Relaxed structures: In0.25Ga0.75As/AlP on GaAs0.5625P0.4375(110)

Each layer is strained to the substrate's lattice, and an alloy is one quasirandom cell.

Bulk In0.25Ga0.75As, strained in its (110) plane (16 As, 12 Ga and 4 In atoms), relaxed in r2SCAN+rVV10:
32
Lattice="7.8588 0 0 0 11.114 0 0 0 8.3471" pbc="T T T"
As 1.964 4.217 0.944
As 5.894 4.198 0.935
As 2.047 9.679 0.932
In 7.832 0.033 0.995
Ga 3.941 5.603 0.99
Ga 7.846 5.607 0.992
As 5.815 9.583 1.042
Ga 3.957 11.101 0.989
As 3.93 1.177 3.121
In 1.993 2.842 3.143
In 5.867 2.841 3.144
As 4.004 6.814 3.134
As 7.778 6.833 3.129
As 0.001 1.271 3.244
Ga 5.878 8.314 3.15
In 1.973 8.367 3.151
As 5.892 9.663 5.235
As 1.979 4.247 5.311
As 5.879 4.228 5.321
Ga 3.941 5.619 5.258
Ga 7.846 5.61 5.264
As 1.964 9.757 5.337
Ga 3.953 11.11 5.262
Ga 7.834 11.109 5.28
As 7.847 1.478 7.204
As 3.948 1.384 7.301
Ga 1.99 2.828 7.283
Ga 5.873 2.836 7.284
As 3.93 6.945 7.29
As 0.001 6.967 7.302
Ga 1.979 8.339 7.29
Ga 5.881 8.339 7.296

Bulk AlP, strained in its (110) plane (AlP), relaxed in r2SCAN+rVV10:
{"group": "Imm2", "cell": {"a": 3.826, "b": 3.929, "c": 5.557}, "sites": [["Al", "2b", 0, 0.5, 0.2518], ["P", "2a", 0, 0, 0.4982]]}

A superlattice of the two layers (32 Al, 32 As, 24 Ga, 8 In and 32 P atoms), relaxed in r2SCAN:
128
Lattice="7.8588 0 0 0 11.114 0 0 0 31.9969" pbc="T T T"
As 5.896 4.193 0.931
As 2.05 9.661 0.928
In 7.833 0.033 0.993
As 1.964 4.225 0.957
Ga 3.945 5.624 0.985
Ga 7.844 5.628 0.996
Ga 3.955 11.111 0.997
As 5.811 9.57 1.071
As 3.928 1.184 3.133
As 4.005 6.82 3.145
As 7.776 6.841 3.143
As 0.002 1.273 3.248
In 1.993 2.854 3.159
In 5.867 2.852 3.153
Ga 5.877 8.324 3.185
In 1.972 8.377 3.168
Ga 3.951 0.005 5.276
Ga 7.834 0.004 5.297
As 5.879 4.231 5.339
As 1.978 4.251 5.333
Ga 3.941 5.624 5.273
Ga 7.845 5.614 5.276
As 5.892 9.673 5.263
As 1.964 9.764 5.357
As 7.846 1.481 7.23
As 3.947 1.391 7.316
Ga 1.989 2.834 7.307
Ga 5.872 2.842 7.309
As 3.929 6.95 7.31
As 7.858 6.971 7.317
Ga 1.977 8.346 7.315
Ga 5.881 8.346 7.319
As 1.962 4.221 9.318
As 5.894 4.2 9.314
As 2.044 9.683 9.31
Ga 3.954 11.107 9.349
In 7.832 0.047 9.381
Ga 3.94 5.606 9.36
Ga 7.844 5.611 9.355
As 5.814 9.592 9.409
As 3.927 1.191 11.475
In 1.993 2.859 11.529
In 5.866 2.855 11.538
As 4.003 6.81 11.51
As 7.775 6.837 11.487
Ga 5.875 8.315 11.512
In 1.972 8.369 11.534
As 0.002 1.284 11.636
Ga 3.951 0.006 13.604
Ga 3.942 5.635 13.65
Ga 7.842 5.626 13.623
As 5.892 9.67 13.587
Ga 7.833 0.006 13.675
As 5.885 4.225 13.738
As 1.97 4.255 13.709
As 1.963 9.761 13.723
As 3.937 1.392 15.631
As 7.85 1.395 15.678
Ga 1.965 2.822 15.681
Ga 5.893 2.827 15.719
As 0 6.967 15.665
As 3.929 6.975 15.683
Ga 1.964 8.39 15.721
Ga 5.894 8.389 15.673
P 1.965 4.168 17.637
Al 0.002 5.518 17.647
P 5.894 9.744 17.622
Al 3.929 11.086 17.639
P 5.893 4.181 17.657
Al 3.927 5.518 17.656
P 1.964 9.746 17.657
Al 0 11.083 17.663
P 3.93 1.394 19.541
Al 1.965 2.757 19.541
Al 5.893 2.758 19.548
P 0.001 6.952 19.54
P 3.929 6.953 19.544
Al 1.965 8.317 19.544
Al 5.894 8.317 19.525
P 7.858 1.398 19.552
P 1.965 4.174 21.45
P 5.895 9.726 21.446
P 5.894 4.175 21.454
Al 0 5.543 21.456
Al 3.93 5.543 21.456
P 1.965 9.729 21.455
Al 0 11.097 21.456
Al 3.93 11.097 21.455
P 0 1.396 23.362
P 3.931 1.393 23.37
Al 1.966 2.765 23.363
Al 5.894 2.765 23.363
P 0.001 6.951 23.371
P 3.93 6.952 23.368
Al 1.966 8.32 23.365
Al 5.894 8.321 23.365
P 1.967 4.174 25.276
P 5.894 4.175 25.272
Al 0.001 5.544 25.287
Al 3.931 5.546 25.282
P 1.965 9.732 25.272
P 5.896 9.728 25.282
Al 0.001 11.097 25.268
Al 3.931 11.098 25.286
P 0.001 1.389 27.174
P 3.932 1.387 27.208
Al 1.966 2.757 27.181
Al 5.895 2.758 27.175
P 0.002 6.953 27.207
P 3.93 6.962 27.193
Al 1.965 8.326 27.184
Al 5.896 8.327 27.205
P 1.974 4.173 29.082
P 5.889 4.182 29.066
Al 0.003 5.53 29.117
Al 3.93 5.531 29.089
P 1.966 9.734 29.092
P 5.897 9.733 29.129
Al 0.002 11.099 29.088
Al 3.931 11.096 29.134
P 7.858 1.479 30.921
Al 1.986 2.769 30.987
Al 5.881 2.768 30.955
P 3.932 6.926 30.998
P 0.001 6.952 31.025
Al 1.978 8.27 30.957
Al 5.884 8.271 31.007
P 3.94 1.391 31.057
